Relaxed structures: F-43m CdSe(110) on R-3c LaAlO3(11-20)

3 cells of CdSe(110) on 2 of LaAlO3(11-20), with [1-1-2] along [2-201]; the film is strained by +1.1% and +0.8% in the plane and −0.8% along its normal. The learned potential PET-MAD placed the film on the substrate, for up to three pairs of terminations. DFT then relaxed up to 6 Å on each side of the interface, with the rest of the substrate held and the rest of the film rigid, and the same atoms of each slab alone.

The interface (28 Al, 33 Cd, 28 La, 84 O and 33 Se atoms), relaxed in r2SCAN+rVV10:
206
Lattice="-0.0204 7.5582 0 -10.6788 0 0 0 0 56" pbc="T T F"
O -7.018 0.018 7.274
O -1.679 0.018 7.274
O -9.016 3.761 7.27
O -3.677 3.761 7.27
La -8.016 1.891 8.238
La -2.677 1.891 8.238
O -10.692 5.671 8.178
La -8.026 5.672 8.197
O -5.353 5.671 8.178
La -2.687 5.672 8.197
O -5.345 1.888 8.302
O -0.005 1.888 8.302
Al -10.479 3.797 8.364
Al -5.139 3.797 8.364
Al -5.572 7.542 8.365
Al -0.233 7.542 8.365
O -6.788 3.825 9.374
O -1.448 3.825 9.374
O -9.264 7.513 9.383
O -3.925 7.513 9.383
O -9.502 3.83 9.873
O -4.162 3.83 9.873
O -6.55 7.504 9.874
O -1.21 7.504 9.874
O -8.012 1.89 10.858
O -2.673 1.89 10.858
Al -8.012 0.007 10.961
Al -2.673 0.007 10.961
La -5.344 1.89 10.964
La -0.005 1.89 10.964
Al -8.017 3.771 10.96
Al -2.678 3.771 10.96
La -5.354 5.671 10.985
La -0.015 5.671 10.985
O -8.025 5.668 11.052
O -2.686 5.668 11.052
O -9.459 0.08 12.177
O -4.12 0.08 12.177
O -6.569 3.7 12.175
O -1.229 3.7 12.175
O -6.806 0.086 12.443
O -1.466 0.086 12.443
O -9.224 3.691 12.443
O -3.884 3.691 12.443
O -5.355 5.669 13.488
O -0.015 5.669 13.488
Al -5.339 0 13.639
Al 0 0 13.639
La -8.014 1.89 13.639
La -2.675 1.89 13.639
Al -5.35 3.779 13.639
Al -0.01 3.779 13.639
La -8.024 5.669 13.639
La -2.685 5.669 13.639
O -5.345 1.89 13.789
O -0.005 1.89 13.789
O -6.76 3.885 14.901
O -1.42 3.885 14.901
O -9.289 7.452 14.901
O -3.95 7.452 14.901
O -9.43 3.885 15.051
O -4.09 3.885 15.051
O -6.619 7.452 15.051
O -1.28 7.452 15.051
O -8.014 1.89 16.163
O -2.675 1.89 16.163
Al -8.009 0 16.313
Al -2.67 0 16.313
La -5.345 1.89 16.313
La -0.005 1.89 16.313
Al -8.019 3.779 16.313
Al -2.68 3.779 16.313
La -5.355 5.669 16.313
La -0.015 5.669 16.313
O -8.024 5.669 16.464
O -2.685 5.669 16.464
O -9.419 0.106 17.576
O -4.08 0.106 17.576
O -6.609 3.673 17.576
O -1.27 3.673 17.576
O -6.75 0.106 17.726
O -1.41 0.106 17.726
O -9.279 3.673 17.726
O -3.939 3.673 17.726
O -5.355 5.669 18.838
O -0.015 5.669 18.838
Al -5.339 0 18.988
Al 0 0 18.988
La -8.014 1.89 18.988
La -2.675 1.89 18.988
Al -5.35 3.779 18.988
Al -0.01 3.779 18.988
La -8.024 5.669 18.988
La -2.685 5.669 18.988
O -5.345 1.89 19.139
O -0.005 1.89 19.139
O -6.814 3.863 20.206
O -1.476 3.859 20.179
O -9.225 7.476 20.19
O -3.894 7.484 20.177
O -1.238 7.488 20.448
O -4.133 3.846 20.454
O -9.472 3.856 20.482
O -6.573 7.483 20.48
La -10.671 1.881 21.648
O -8.012 1.892 21.613
O -2.668 1.891 21.602
La -5.359 1.898 21.653
Al -8.014 3.793 21.695
Al -2.668 3.804 21.659
La -5.338 5.678 21.681
O -2.696 5.671 21.726
La -0.032 5.67 21.668
Al -8.029 7.548 21.691
Al -2.707 7.536 21.654
O -8.018 5.668 21.807
O -4.195 0.06 22.746
O -1.164 3.751 22.748
O -9.484 0.011 22.77
O -6.562 3.755 22.822
O -3.882 3.783 23.217
O -1.481 7.538 23.201
O -6.83 0.052 23.326
O -9.187 3.735 23.341
Al -10.535 -0.001 24.206
Al -5.47 3.798 24.232
Al -5.162 0.047 24.332
O -0.039 1.842 24.294
O -5.328 1.943 24.349
La -2.687 1.861 24.29
Al -0.166 3.729 24.273
O -5.3 5.692 24.294
O -0.038 5.652 24.32
La -8.024 5.689 24.435
La -7.957 1.919 24.547
La -2.681 5.687 24.459
O -3.62 0.067 25.292
O -1.646 3.675 25.33
O -9.21 7.531 25.402
O -6.754 3.909 25.52
Se -6.457 0.074 26.991
Se -9.628 3.085 27.134
Cd -5.826 5.032 27.266
Cd -1.529 3.329 27.538
Se -3.191 5.318 27.509
Cd -9.056 0.492 27.553
Cd -5.431 1.354 29.096
Se -2.78 1.613 29.176
Se -10.067 6.58 29.422
Cd -2.07 6.676 29.42
Se -6.412 3.823 29.496
Cd -9.006 4.136 29.464
Se -6.334 0.243 31.384
Cd -1.997 2.762 31.434
Cd -8.99 0.309 31.511
Se -10.008 2.765 31.485
Cd -5.472 5.305 31.475
Se -2.837 5.277 31.52
Cd -5.484 1.525 33.601
Se -2.828 1.503 33.601
Cd -9.05 4.044 33.601
Se -6.394 4.022 33.601
Se -9.96 6.542 33.601
Cd -1.938 6.564 33.601
Se -6.384 0.243 35.743
Cd -9.04 0.265 35.743
Se -9.95 2.763 35.743
Cd -1.928 2.785 35.743
Cd -5.494 5.304 35.743
Se -2.838 5.282 35.743
Cd -5.484 1.525 37.886
Se -2.828 1.503 37.886
Cd -9.05 4.044 37.886
Se -6.394 4.022 37.886
Se -9.96 6.542 37.886
Cd -1.938 6.564 37.886
Se -6.384 0.243 40.028
Cd -9.04 0.265 40.028
Se -9.95 2.763 40.028
Cd -1.928 2.785 40.028
Cd -5.494 5.304 40.028
Se -2.838 5.282 40.028
Cd -5.484 1.525 42.171
Se -2.828 1.503 42.17
Cd -9.05 4.044 42.171
Se -6.394 4.022 42.17
Se -9.96 6.542 42.17
Cd -1.938 6.564 42.171
Cd -9.011 0.29 44.259
Se -6.351 0.274 44.342
Se -9.918 2.794 44.342
Cd -1.899 2.809 44.259
Cd -5.465 5.328 44.259
Se -2.805 5.313 44.342
Se -2.806 1.516 46.406
Se -6.373 4.035 46.406
Se -9.939 6.555 46.406
Cd -5.463 1.537 46.556
Cd -9.03 4.056 46.556
Cd -1.917 6.576 46.556
Cd -8.752 0.65 48.041
Cd -1.64 3.17 48.041
Cd -5.206 5.689 48.041
Se -6.277 0.37 48.756
Se -9.844 2.89 48.756
Se -2.731 5.409 48.756

The strained slab of F-43m CdSe(110) alone (33 Cd and 33 Se atoms), relaxed in r2SCAN+rVV10:
66
Lattice="-0.0204 7.5582 0 -10.6788 0 0 0 0 35.84" pbc="T T F"
Se -6.283 0.387 7.054
Se -9.849 2.906 7.053
Se -2.741 5.424 7.053
Cd -8.756 0.669 7.767
Cd -1.642 3.189 7.767
Cd -5.212 5.707 7.769
Cd -5.464 1.559 9.249
Cd -1.92 6.598 9.247
Cd -9.032 4.077 9.251
Se -2.807 1.536 9.4
Se -6.377 4.054 9.403
Se -9.942 6.575 9.401
Cd -9.014 0.31 11.544
Se -6.355 0.294 11.457
Se -9.922 2.813 11.46
Cd -1.902 2.831 11.545
Cd -5.467 5.349 11.546
Se -2.808 5.333 11.457
Cd -5.489 1.543 13.633
Se -2.833 1.521 13.632
Se -6.399 4.041 13.632
Cd -9.056 4.063 13.633
Se -9.965 6.56 13.632
Cd -1.943 6.582 13.633
Cd -9.046 0.284 15.775
Se -6.389 0.262 15.775
Se -9.955 2.781 15.775
Cd -1.933 2.803 15.775
Cd -5.499 5.322 15.775
Se -2.843 5.3 15.775
Cd -5.489 1.543 17.917
Se -2.833 1.521 17.917
Se -6.399 4.041 17.917
Cd -9.056 4.063 17.917
Se -9.965 6.56 17.917
Cd -1.943 6.582 17.917
Cd -9.046 0.284 20.06
Se -6.389 0.262 20.06
Se -9.955 2.781 20.06
Cd -1.933 2.803 20.06
Cd -5.499 5.322 20.06
Se -2.843 5.3 20.06
Cd -5.489 1.543 22.202
Se -2.833 1.521 22.202
Se -6.399 4.041 22.202
Cd -9.056 4.063 22.202
Se -9.965 6.56 22.202
Cd -1.943 6.582 22.202
Cd -9.016 0.308 24.291
Cd -1.904 2.827 24.291
Cd -5.47 5.347 24.291
Se -6.357 0.293 24.373
Se -9.923 2.812 24.373
Se -2.811 5.331 24.373
Se -2.812 1.534 26.437
Se -6.378 4.054 26.437
Se -9.944 6.573 26.437
Cd -5.469 1.555 26.588
Cd -9.035 4.074 26.588
Cd -1.923 6.594 26.588
Cd -8.757 0.669 28.073
Cd -1.645 3.188 28.073
Cd -5.211 5.707 28.073
Se -6.283 0.389 28.787
Se -9.849 2.908 28.787
Se -2.736 5.427 28.787

The interface (28 Al, 33 Cd, 28 La, 84 O and 33 Se atoms), relaxed in r2SCAN+rVV10:
206
Lattice="-0.0204 7.5582 0 -10.6788 0 0 0 0 56" pbc="T T F"
O -8.99 0.021 7.267
O -3.65 0.021 7.267
O -7.043 3.759 7.269
O -1.704 3.759 7.269
La -8.025 5.67 8.208
O -5.355 5.668 8.163
La -2.686 5.67 8.208
O -0.015 5.668 8.163
O -10.682 1.89 8.295
La -8.014 1.893 8.253
O -5.343 1.89 8.295
La -2.674 1.893 8.253
Al -5.569 3.799 8.357
Al -0.229 3.799 8.357
Al -10.48 7.539 8.357
Al -5.141 7.539 8.357
O -9.275 3.832 9.422
O -3.936 3.832 9.422
O -6.774 7.505 9.417
O -1.435 7.505 9.417
O -6.558 3.844 9.846
O -1.219 3.844 9.846
O -9.491 7.489 9.845
O -4.151 7.489 9.845
O -8.014 1.889 10.854
O -2.675 1.889 10.854
Al -8.024 0.007 10.971
Al -2.685 0.007 10.971
La -5.345 1.892 10.976
La -0.006 1.892 10.976
Al -8.004 3.772 10.972
Al -2.665 3.772 10.972
La -5.355 5.67 10.991
La -0.016 5.67 10.991
O -8.023 5.67 11.077
O -2.683 5.67 11.077
O -6.634 0.082 12.265
O -1.295 0.082 12.265
O -9.393 3.697 12.267
O -4.053 3.697 12.267
O -9.291 0.105 12.375
O -3.952 0.105 12.375
O -6.736 3.671 12.374
O -1.396 3.671 12.374
O -5.355 5.669 13.499
O -0.015 5.669 13.499
Al -5.339 0 13.65
Al 0 0 13.65
La -8.014 1.89 13.65
La -2.675 1.89 13.65
Al -5.35 3.779 13.65
Al -0.01 3.779 13.65
La -8.024 5.669 13.65
La -2.685 5.669 13.65
O -5.345 1.89 13.8
O -0.005 1.89 13.8
O -6.76 3.885 14.912
O -1.42 3.885 14.912
O -9.289 7.452 14.912
O -3.95 7.452 14.912
O -9.43 3.885 15.062
O -4.09 3.885 15.062
O -6.619 7.452 15.062
O -1.28 7.452 15.062
O -8.014 1.89 16.174
O -2.675 1.89 16.174
Al -8.009 0 16.324
Al -2.67 0 16.324
La -5.345 1.89 16.324
La -0.005 1.89 16.324
Al -8.019 3.779 16.324
Al -2.68 3.779 16.324
La -5.355 5.669 16.324
La -0.015 5.669 16.324
O -8.024 5.669 16.475
O -2.685 5.669 16.475
O -9.419 0.106 17.587
O -4.08 0.106 17.587
O -6.609 3.673 17.587
O -1.27 3.673 17.587
O -6.75 0.106 17.737
O -1.41 0.106 17.737
O -9.279 3.673 17.737
O -3.939 3.673 17.737
O -5.355 5.669 18.849
O -0.015 5.669 18.849
Al -5.339 0 18.999
Al 0 0 18.999
La -8.014 1.89 18.999
La -2.675 1.89 18.999
Al -5.35 3.779 18.999
Al -0.01 3.779 18.999
La -8.024 5.669 18.999
La -2.685 5.669 18.999
O -5.345 1.89 19.15
O -0.005 1.89 19.15
O -9.301 3.908 20.291
O -3.974 3.889 20.276
O -6.737 7.434 20.305
O -1.395 7.454 20.28
O -6.644 3.874 20.412
O -1.308 3.86 20.378
O -9.4 7.463 20.411
O -4.06 7.473 20.378
O -2.685 1.892 21.541
O -8.011 1.888 21.564
Al -2.642 0.006 21.671
La -5.338 1.909 21.678
La -0.017 1.879 21.666
Al -8.038 3.786 21.707
Al -2.713 3.776 21.665
La -10.691 5.659 21.669
La -5.356 5.676 21.672
Al -8.006 7.554 21.707
O -2.681 5.669 21.772
O -8.018 5.671 21.883
O -1.185 0.069 22.811
O -9.468 3.654 22.829
O -4.181 3.735 22.805
O -6.583 0.119 22.877
O -3.901 0.078 23.189
O -1.449 3.693 23.18
O -9.213 0.07 23.316
O -6.811 3.707 23.312
Al -10.543 3.748 24.234
O -0.034 5.626 24.217
Al -5.467 0.048 24.252
La -2.698 5.643 24.288
O -5.354 5.719 24.254
Al -0.188 7.545 24.31
Al -5.163 3.795 24.367
La -8.025 1.904 24.507
O -5.26 1.902 24.466
La -2.67 1.913 24.51
O -0.052 1.883 24.473
La -7.97 5.697 24.498
O -3.619 3.887 25.33
O -9.191 3.802 25.427
O -1.676 7.413 25.362
O -6.745 0.083 25.551
Se -6.448 3.903 26.988
Se -9.626 6.93 27.097
Cd -5.75 1.302 27.22
Se -3.123 1.591 27.545
Cd -9.04 4.351 27.561
Cd -1.524 7.126 27.566
Cd -5.423 5.189 29.094
Se -2.771 5.437 29.206
Cd -8.959 0.422 29.432
Se -10.013 2.868 29.429
Cd -2.008 2.954 29.45
Se -6.367 0.108 29.466
Se -6.309 4.076 31.386
Cd -1.963 6.603 31.445
Se -2.803 1.549 31.533
Cd -5.44 1.572 31.463
Cd -8.962 4.153 31.52
Se -9.974 6.612 31.468
Cd -9.006 0.321 33.602
Se -6.35 0.299 33.602
Se -9.916 2.819 33.602
Cd -1.894 2.841 33.602
Se -2.804 5.338 33.602
Cd -5.46 5.36 33.602
Cd -5.45 1.581 35.745
Se -2.793 1.559 35.744
Cd -9.016 4.1 35.745
Se -6.36 4.078 35.744
Se -9.926 6.598 35.744
Cd -1.904 6.62 35.745
Cd -9.006 0.321 37.887
Se -6.35 0.299 37.887
Se -9.916 2.819 37.887
Cd -1.894 2.841 37.887
Se -2.804 5.338 37.887
Cd -5.46 5.36 37.887
Cd -5.45 1.581 40.03
Se -2.793 1.559 40.029
Cd -9.016 4.1 40.03
Se -6.36 4.078 40.029
Se -9.926 6.598 40.029
Cd -1.904 6.62 40.03
Cd -9.006 0.321 42.172
Se -6.35 0.299 42.172
Se -9.916 2.819 42.172
Cd -1.894 2.841 42.172
Se -2.804 5.338 42.172
Cd -5.46 5.36 42.172
Cd -5.421 1.605 44.261
Se -2.761 1.59 44.343
Cd -8.987 4.125 44.261
Se -6.327 4.109 44.343
Se -9.894 6.629 44.343
Cd -1.875 6.644 44.261
Se -6.328 0.312 46.407
Se -9.895 2.832 46.407
Se -2.782 5.351 46.407
Cd -8.985 0.333 46.558
Cd -1.873 2.853 46.558
Cd -5.439 5.372 46.558
Cd -5.162 1.966 48.043
Cd -8.728 4.485 48.043
Cd -1.616 7.005 48.043
Se -2.687 1.686 48.757
Se -6.253 4.205 48.757
Se -9.82 6.725 48.757

The interface (28 Al, 33 Cd, 28 La, 84 O and 33 Se atoms), relaxed in r2SCAN+rVV10:
206
Lattice="-0.0204 7.5582 0 -10.6788 0 0 0 0 56" pbc="T T F"
O -9.022 0.021 7.268
O -3.682 0.021 7.268
O -9.048 3.772 7.313
O -3.709 3.772 7.313
O -5.52 5.679 8.115
O -0.18 5.679 8.115
La -8.083 5.682 8.237
La -2.744 5.682 8.237
La -8.076 1.896 8.256
O -5.452 1.883 8.282
La -2.736 1.896 8.256
O -0.112 1.883 8.282
Al -10.54 3.81 8.382
Al -5.201 3.81 8.382
Al -10.53 7.535 8.36
Al -5.19 7.535 8.36
O -6.767 3.824 9.465
O -1.428 3.824 9.465
O -6.718 7.517 9.543
O -1.378 7.517 9.543
O -9.435 7.45 9.785
O -4.096 7.45 9.785
O -9.489 3.871 9.854
O -4.15 3.871 9.854
O -8.032 1.891 10.856
O -2.693 1.891 10.856
Al -8.014 0.006 10.98
Al -2.675 0.006 10.98
La -5.359 1.877 10.983
La -0.02 1.877 10.983
Al -8.011 3.773 10.979
Al -2.672 3.773 10.979
La -5.397 5.689 11.008
La -0.058 5.689 11.008
O -7.969 5.666 11.099
O -2.629 5.666 11.099
O -6.587 3.672 12.223
O -1.248 3.672 12.223
O -9.346 0.093 12.333
O -6.683 0.099 12.327
O -4.007 0.093 12.333
O -1.344 0.099 12.327
O -9.243 3.693 12.443
O -3.903 3.693 12.443
O -5.355 5.669 13.507
O -0.015 5.669 13.507
Al -5.339 0 13.658
Al 0 0 13.658
La -8.014 1.89 13.658
La -2.675 1.89 13.658
Al -5.35 3.779 13.658
Al -0.01 3.779 13.658
La -8.024 5.669 13.658
La -2.685 5.669 13.658
O -5.345 1.89 13.808
O -0.005 1.89 13.808
O -6.76 3.885 14.92
O -1.42 3.885 14.92
O -9.289 7.452 14.92
O -3.95 7.452 14.92
O -9.43 3.885 15.07
O -4.09 3.885 15.07
O -6.619 7.452 15.07
O -1.28 7.452 15.07
O -8.014 1.89 16.182
O -2.675 1.89 16.182
Al -8.009 0 16.332
Al -2.67 0 16.332
La -5.345 1.89 16.332
La -0.005 1.89 16.332
Al -8.019 3.779 16.332
Al -2.68 3.779 16.332
La -5.355 5.669 16.332
La -0.015 5.669 16.332
O -8.024 5.669 16.483
O -2.685 5.669 16.483
O -9.419 0.106 17.595
O -4.08 0.106 17.595
O -6.609 3.673 17.595
O -1.27 3.673 17.595
O -6.75 0.106 17.745
O -1.41 0.106 17.745
O -9.279 3.673 17.745
O -3.939 3.673 17.745
O -5.355 5.669 18.857
O -0.015 5.669 18.857
Al -5.339 0 19.007
Al 0 0 19.007
La -8.014 1.89 19.007
La -2.675 1.89 19.007
Al -5.35 3.779 19.007
Al -0.01 3.779 19.007
La -8.024 5.669 19.007
La -2.685 5.669 19.007
O -5.345 1.89 19.158
O -0.005 1.89 19.158
O -3.924 7.45 20.238
O -9.354 3.889 20.335
O -4.01 3.899 20.342
O -9.281 7.46 20.272
O -6.692 3.916 20.359
O -1.342 3.894 20.355
O -1.268 7.434 20.445
O -6.609 7.419 20.453
O -7.927 1.886 21.491
O -2.619 1.886 21.505
La -0.048 1.894 21.644
Al -8.003 0.016 21.726
Al -2.667 0.012 21.703
La -5.39 1.871 21.689
Al -8.041 3.761 21.699
Al -2.683 3.767 21.69
La -10.69 5.662 21.663
La -5.345 5.674 21.674
O -8.09 5.67 21.885
O -2.67 5.669 21.862
O -4.143 0.123 22.827
O -9.439 0.226 22.917
O -9.454 3.543 22.88
O -4.055 3.617 22.906
O -6.779 0.077 23.224
O -1.418 0.153 23.222
O -1.383 3.648 23.167
O -6.767 3.693 23.169
Al -5.24 3.736 24.232
O -5.382 5.647 24.177
O -0.103 5.688 24.163
Al -10.563 0.017 24.307
Al -10.548 3.798 24.293
Al -5.191 0.012 24.358
La -8.015 5.679 24.408
La -2.713 5.671 24.394
O -5.488 1.88 24.506
La -2.747 1.922 24.522
La -8.05 1.901 24.579
O -0.209 1.9 24.84
O -9.09 3.923 25.349
O -3.6 7.54 25.313
O -3.973 3.815 25.486
O -9.197 7.417 25.489
Se -5.915 6.828 27.039
Se -1.545 4.691 27.15
Cd -0.191 2.434 27.298
Cd -4.299 4.688 27.448
Cd -8.51 7.078 27.635
Se -8.375 2.089 27.65
Cd -4.642 0.724 28.927
Se -1.872 0.921 28.968
Se -5.219 3.295 29.442
Cd -1.063 6.003 29.39
Se -9.12 5.749 29.706
Cd -7.831 3.466 29.754
Cd -1.102 2.031 31.306
Se -5.336 7.209 31.345
Se -1.844 4.603 31.483
Se -9.087 2.06 31.589
Cd -4.462 4.718 31.554
Cd -7.972 7.248 31.558
Cd -4.507 0.878 33.603
Se -1.85 0.856 33.603
Cd -8.073 3.398 33.603
Se -5.417 3.376 33.603
Se -8.983 5.895 33.603
Cd -0.961 5.917 33.603
Se -8.973 2.116 35.746
Cd -0.951 2.138 35.746
Se -1.86 4.635 35.746
Cd -4.517 4.657 35.746
Cd -8.083 7.177 35.746
Se -5.427 7.155 35.746
Cd -4.507 0.878 37.888
Se -1.85 0.856 37.888
Cd -8.073 3.398 37.888
Se -5.417 3.376 37.888
Se -8.983 5.895 37.888
Cd -0.961 5.917 37.888
Se -8.973 2.116 40.031
Cd -0.951 2.138 40.031
Se -1.86 4.635 40.031
Cd -4.517 4.657 40.031
Cd -8.083 7.177 40.031
Se -5.427 7.155 40.031
Cd -4.507 0.878 42.173
Se -1.85 0.856 42.173
Cd -8.073 3.398 42.173
Se -5.417 3.376 42.173
Se -8.983 5.895 42.173
Cd -0.961 5.917 42.173
Se -8.941 2.147 44.344
Cd -0.921 2.162 44.262
Cd -4.488 4.682 44.262
Se -1.828 4.666 44.344
Cd -8.054 7.201 44.262
Se -5.394 7.186 44.344
Se -1.829 0.869 46.408
Se -5.396 3.389 46.408
Se -8.962 5.908 46.408
Cd -4.486 0.89 46.559
Cd -8.053 3.409 46.559
Cd -0.94 5.929 46.559
Cd -7.775 0.003 48.044
Cd -0.662 2.523 48.044
Cd -4.229 5.042 48.044
Se -8.867 2.243 48.758
Se -1.754 4.762 48.758
Se -5.321 7.282 48.758
